Relaxed surfaces of Ba3Au4Al4 (Immm)

Miller indices refer to the conventional cell with roughly a = 4.5 Å, b = 4.6 Å, c = 26.7 Å. A slab's termination, or an adsorbate's site, needn't be the most stable one. Unless it was free, the lattice is the bulk crystal's, which may come from another functional.

A (103) slab (12 Al, 12 Au and 9 Ba atoms), relaxed in r2SCAN:
33
Lattice="4.5767 0 0 -2.2884 15.1249 0 0 0 28.5751" pbc="T T F"
Ba 2.287 1.784 7.927
Au -0.001 13.573 8.906
Al 2.288 14.572 9.221
Al -0.001 3.964 9.393
Au 2.287 4.994 9.996
Ba 2.288 10.946 10.089
Au -0.001 1.632 10.585
Al 2.287 7.433 10.769
Al 2.288 2.744 11.338
Au -0.001 8.539 11.348
Ba 0 14.44 12.013
Ba -0.001 5.314 12.558
Au 0 11.125 12.751
Al 0 1.742 13.249
Al 2.288 12.213 13.386
Au 2.288 2.923 13.944
Ba 2.288 8.73 14.288
Au 2.289 14.537 14.631
Al 2.289 5.247 15.189
Al 2.289 0.593 15.326
Au 0 6.335 15.824
Ba 0.001 12.146 16.017
Ba 0 3.02 16.563
Au 0.001 8.921 17.227
Al 2.289 14.716 17.238
Al 2.289 10.027 17.807
Au 2.289 0.703 17.99
Ba 2.289 6.514 18.487
Au 2.289 12.466 18.579
Al 0.001 13.496 19.182
Al 2.289 2.888 19.354
Au 0.001 3.887 19.669
Ba 0.001 0.551 20.648

A (103) slab (12 Al, 12 Au and 9 Ba atoms), relaxed in r2SCAN:
33
Lattice="4.5767 0 0 -2.2884 15.1249 0 0 0 27.7271" pbc="T T F"
Ba 0 9.046 7.785
Au 2.288 0.63 8.541
Al 0 1.734 8.851
Al 0 5.831 9.03
Au 2.288 7.165 9.36
Ba 2.288 13.166 9.73
Al 2.288 9.695 10.233
Au 0 3.702 10.347
Al 2.288 4.899 10.704
Au 0 10.731 10.81
Ba 2.288 1.396 11.612
Ba 0 7.459 12.01
Au 0 13.215 12.421
Al 0 3.823 12.927
Al 2.288 14.309 13.105
Au 2.288 5.083 13.409
Ba 2.288 10.862 13.864
Au 0 1.515 14.318
Al 2.288 7.415 14.622
Al 2.288 2.776 14.8
Au 0 8.508 15.306
Ba 0 14.264 15.717
Ba 0 5.202 16.115
Au 0 10.993 16.917
Al 0 1.7 17.023
Au 2.288 2.896 17.38
Al 2.288 12.028 17.494
Ba 2.288 8.557 17.997
Au 2.288 14.558 18.367
Al 2.288 0.767 18.697
Al 2.288 4.864 18.876
Au 0 5.968 19.186
Ba 0 12.677 19.943

A (001) slab (8 Al, 8 Au and 6 Ba atoms), relaxed in r2SCAN:
22
Lattice="4.5767 0 0 0 9.2723 0 0 0 29.2314" pbc="T T F"
Ba 0 9.27 8.018
Au 2.288 1.976 9.589
Au 2.288 7.296 9.575
Al 0 2.193 10.688
Al 0 7.072 10.672
Ba 2.288 4.639 11.773
Ba 2.288 9.26 12.068
Au 0 2.339 13.279
Au 0 6.925 13.282
Al 0 4.596 14.581
Al 2.288 6.895 14.581
Al 0 0.06 14.651
Al 2.288 2.359 14.65
Au 2.288 0.03 15.949
Au 2.288 4.615 15.952
Ba 0 6.966 17.164
Ba 0 2.315 17.458
Al 2.288 4.761 18.543
Al 2.288 9.155 18.559
Au 0 4.979 19.642
Au 0 8.931 19.656
Ba 2.288 6.957 21.213

A (107) slab (16 Al, 16 Au and 12 Ba atoms), relaxed in r2SCAN with the first 22 atoms held:
44
Lattice="4.5767 0 0 -2.2884 21.0642 0 0 0 26.1522" pbc="T T F"
Al 0 0.709 10.856
Al 2.288 6.798 10.942
Au 0 13.081 11.261
Au 2.288 19.141 11.312
Ba 0 4.218 11.461
Ba 2.288 10.35 11.598
Ba 0 16.482 11.735
Au 2.288 1.559 11.884
Au 0 7.62 11.935
Al 2.288 13.902 12.254
Al 0 19.992 12.34
Al 2.288 18.201 13.812
Al 2.288 3.227 13.898
Au 0 9.509 14.217
Au 2.288 15.569 14.268
Ba 0 0.647 14.417
Ba 2.288 6.779 14.554
Ba 0 12.911 14.692
Au 0 19.052 14.84
Au 0 4.048 14.891
Al 2.288 10.331 15.21
Al 0 16.42 15.296
Al 0 4.216 8.061
Al 2.288 10.525 8.196
Ba 0 7.742 8.266
Au 0 1.711 8.571
Ba 2.288 14.007 8.637
Au 0 16.739 8.561
Ba 0 20.172 8.552
Au 2.288 5.138 8.946
Au 0 11.315 8.959
Al 2.288 2.554 9.269
Al 2.288 17.554 9.287
Al 2.288 14.575 16.883
Al 0 20.639 16.866
Au 0 5.814 17.193
Au 2.288 11.991 17.207
Ba 2.288 3.122 17.515
Au 0 0.39 17.592
Au 0 15.418 17.581
Ba 2.288 18.021 17.6
Ba 0 9.387 17.887
Al 2.288 6.604 17.956
Al 0 12.913 18.091

A (100) slab (20 Al, 20 Au and 15 Ba atoms), relaxed in r2SCAN:
55
Lattice="4.5767 0 0 0 26.8628 0 0 0 25.0723" pbc="T T F"
Ba 2.288 4.406 7.707
Al 2.288 10.721 7.682
Al 2.288 16.142 7.682
Ba 2.288 22.457 7.707
Au 0 11.944 7.866
Au 0 14.919 7.866
Al 0 6.97 8.109
Au 2.288 8.188 8.092
Au 2.288 18.675 8.092
Al 0 19.893 8.109
Ba 0 0 8.264
Au 2.288 1.673 10.034
Al 0 2.939 9.971
Al 0 23.924 9.971
Au 2.288 25.19 10.034
Ba 2.288 13.431 10.085
Au 0 5.481 10.248
Ba 0 9.625 10.197
Ba 0 17.238 10.197
Au 0 21.381 10.248
Al 2.288 6.799 10.339
Al 2.288 20.064 10.339
Ba 0 0 12.536
Ba 2.288 3.96 12.536
Al 0 6.802 12.536
Au 2.288 8.198 12.536
Al 2.288 10.788 12.536
Au 0 12.016 12.536
Au 0 14.847 12.536
Al 2.288 16.075 12.536
Au 2.288 18.664 12.536
Al 0 20.061 12.536
Ba 2.288 22.903 12.536
Al 2.288 6.799 14.733
Al 2.288 20.064 14.733
Au 0 5.481 14.824
Au 0 21.381 14.824
Ba 0 9.625 14.875
Ba 0 17.238 14.875
Au 2.288 1.673 15.038
Ba 2.288 13.431 14.987
Au 2.288 25.19 15.038
Al 0 2.939 15.102
Al 0 23.924 15.102
Ba 0 0 16.809
Al 0 6.97 16.963
Au 2.288 8.188 16.98
Au 2.288 18.675 16.98
Al 0 19.893 16.963
Au 0 11.944 17.206
Au 0 14.919 17.206
Ba 2.288 4.406 17.365
Al 2.288 10.721 17.39
Al 2.288 16.142 17.39
Ba 2.288 22.457 17.365

A (101) slab (12 Al, 12 Au and 9 Ba atoms), relaxed in r2SCAN:
33
Lattice="4.5767 0 0 -2.2884 13.63 0 0 0 29.0018" pbc="T T F"
Au 2.288 1.256 8.043
Al 0 2.39 8.023
Au 0 4.777 8.809
Al 2.288 5.901 8.968
Ba 0 8.5 8.954
Ba 2.288 12.836 9.94
Ba 2.288 2.976 10.718
Al 0 5.747 11.234
Au 2.288 7.081 11.301
Al 2.288 9.682 11.338
Au 0 10.917 11.661
Au 2.288 0.169 12.466
Al 0 1.449 12.773
Au 0 4.02 13.204
Al 2.288 5.4 13.385
Ba 0 8.203 13.697
Ba 2.288 12.053 14.501
Ba 2.288 2.273 15.305
Al 0 5.076 15.617
Au 2.288 6.456 15.798
Al 2.288 9.027 16.229
Au 0 10.307 16.536
Au 0 13.189 17.341
Al 0 0.794 17.664
Au 0 3.395 17.701
Al 2.288 4.729 17.768
Ba 0 7.5 18.283
Ba 2.288 11.27 19.062
Ba 2.288 1.976 20.048
Al 0 4.575 20.034
Au 2.288 5.699 20.193
Al 2.288 8.086 20.979
Au 0 9.22 20.959

A (114) slab (16 Al, 16 Au and 12 Ba atoms), relaxed in r2SCAN with the first 22 atoms held:
44
Lattice="6.5146 0 0 -3.1733 14.9277 0 0 0 26.3607" pbc="T T F"
Au 1.524 3.687 10.831
Au -0.084 7.909 11.068
Ba 4.781 4.918 11.428
Al -1.692 12.446 11.459
Al -0.126 1.782 11.717
Al 3.131 1.775 11.714
Ba 3.173 9.242 11.715
Al 1.524 6.039 11.971
Ba 1.566 13.567 12.002
Au -0.084 10.576 12.362
Au -1.692 14.798 12.6
Au 4.739 2.266 13.761
Au 3.131 6.488 13.999
Ba 1.482 3.497 14.358
Al 1.524 11.024 14.389
Al 3.089 0.361 14.647
Al 6.347 0.354 14.644
Ba -0.126 7.821 14.646
Al 4.739 4.618 14.902
Ba -1.734 12.145 14.933
Au 3.131 9.154 15.292
Au 1.524 13.377 15.53
Au 4.812 5.04 8.288
Ba 1.595 6.278 8.263
Au 3.311 9.372 8.496
Al 1.615 13.836 8.639
Ba -0.025 10.612 8.816
Ba 1.534 0.024 8.894
Al -0.165 3.084 8.973
Al 3.232 3.101 8.98
Al 4.886 7.476 8.98
Au 3.226 12.038 9.449
Au 4.783 1.19 9.678
Au 1.438 0.946 16.683
Au -0.178 5.026 16.912
Al -1.839 9.588 17.381
Al -0.185 13.963 17.38
Al 3.212 13.98 17.388
Ba 4.687 2.112 17.466
Ba 3.072 6.452 17.545
Al 1.433 3.228 17.722
Au -0.264 7.691 17.864
Ba 1.452 10.786 18.098
Au -1.765 12.023 18.072

A (105) slab (12 Al, 12 Au and 9 Ba atoms), relaxed in r2SCAN with the first 14 atoms held:
33
Lattice="4.5767 0 0 -2.2884 17.7409 0 0 0 26.341" pbc="T T F"
Au 0 9.047 11.322
Al 0 2.053 11.41
Ba 0 5.614 11.421
Au 2.288 3.063 12.282
Au 2.288 17.274 12.298
Al 2.288 0.544 13.17
Ba 0 14.724 13.159
Au 0 11.291 13.258
Al 2.288 5.043 13.99
Ba 2.288 8.654 14.045
Al 2.288 12.266 14.1
Au 0 6.018 14.832
Ba 0 2.585 14.931
Al 2.288 16.765 14.92
Al 0 5.057 8.15
Au 2.288 6.008 8.949
Au 0 2.617 8.967
Ba 2.288 0.023 9.408
Al 2.288 3.5 9.622
Au 0 14.376 10.016
Al 2.288 8.138 10.369
Ba 2.288 11.664 10.57
Al 2.288 15.311 10.588
Au 2.288 0.018 15.787
Au 2.288 14.246 15.782
Al 0 15.268 16.499
Au 0 8.116 16.832
Ba 0 11.772 16.855
Al 2.288 9.001 17.458
Al 2.288 1.815 17.6
Ba 2.288 5.482 17.555
Au 0 2.727 18.155
Ba 2.288 17.011 18.428

A (112) slab (32 Al, 32 Au and 24 Ba atoms), relaxed in r2SCAN with the first 36 atoms held:
88
Lattice="6.5146 0 0 0.084 27.6413 0 0 0 28.4629" pbc="T T F"
Ba 4.823 2.752 12.013
Ba 4.865 16.572 12.013
Au 1.566 4.082 12.335
Au 3.215 10.846 12.3
Au 1.608 17.902 12.335
Au 3.257 24.666 12.3
Ba 6.473 12.286 12.649
Ba 6.515 26.106 12.649
Au 4.823 6.669 12.962
Au 3.215 13.725 12.998
Au 4.865 20.489 12.962
Au 3.257 27.546 12.998
Ba 1.566 7.999 13.285
Ba 1.608 21.819 13.285
Al 4.823 9.209 13.579
Al 4.865 23.03 13.579
Al 3.173 4.995 14.232
Al 6.431 4.988 14.231
Al 3.215 18.816 14.232
Al 6.473 18.809 14.231
Al 4.781 0.773 14.884
Al 4.823 14.594 14.884
Ba 1.524 1.984 15.178
Ba 1.566 15.805 15.178
Au 4.781 3.314 15.5
Au 6.431 10.078 15.465
Au 4.823 17.135 15.5
Au 6.473 23.899 15.465
Ba 3.173 11.518 15.814
Ba 3.215 25.339 15.814
Au 1.524 5.901 16.128
Au 1.566 19.722 16.128
Au 6.431 12.958 16.163
Au 6.473 26.779 16.163
Ba 4.781 7.231 16.45
Ba 4.823 21.052 16.45
Al 0.214 6.291 8.294
Al 2.987 6.295 8.307
Ba 1.585 3.234 8.515
Al 4.897 16.255 8.533
Ba 1.632 17.766 8.615
Al 4.829 2.344 8.721
Au 4.862 4.838 9.111
Ba 3.272 13.159 9.444
Au 4.886 18.606 9.412
Au 0.13 11.914 9.489
Au 0.202 25.558 9.477
Ba 3.365 26.81 9.525
Au 6.536 14.726 9.708
Au 6.45 0.7 9.826
Ba 4.96 22.412 9.801
Ba 4.884 8.902 9.939
Au 1.594 7.602 9.96
Au 1.654 21.248 10.085
Al 1.744 23.769 10.327
Al 1.616 10.075 10.388
Al 3.199 5.731 11.068
Al 6.47 5.734 11.073
Al 3.245 19.55 11.177
Al 6.51 19.568 11.177
Al 1.665 15.456 11.533
Al 1.638 1.6 11.592
Al 1.466 8.348 16.93
Al 1.493 22.203 16.871
Al 3.135 4.236 17.286
Al 6.401 4.254 17.286
Al 3.176 18.069 17.389
Al 6.447 18.072 17.395
Al 1.387 0.035 18.135
Al 1.515 13.728 18.075
Au 1.478 2.556 18.378
Ba 4.762 14.902 18.524
Au 1.538 16.201 18.503
Au 3.196 23.104 18.637
Ba 4.686 1.391 18.662
Au 3.11 9.077 18.755
Ba 6.365 24.634 18.938
Ba 6.374 10.644 19.019
Au 3.001 11.889 18.974
Au 3.013 25.887 18.986
Au 4.76 5.198 19.051
Au 4.784 18.966 19.352
Al 4.817 21.46 19.742
Ba 1.499 6.037 19.848
Al 4.749 7.548 19.93
Ba 1.546 20.57 19.947
Al 0.145 17.508 20.156
Al 2.917 17.512 20.169
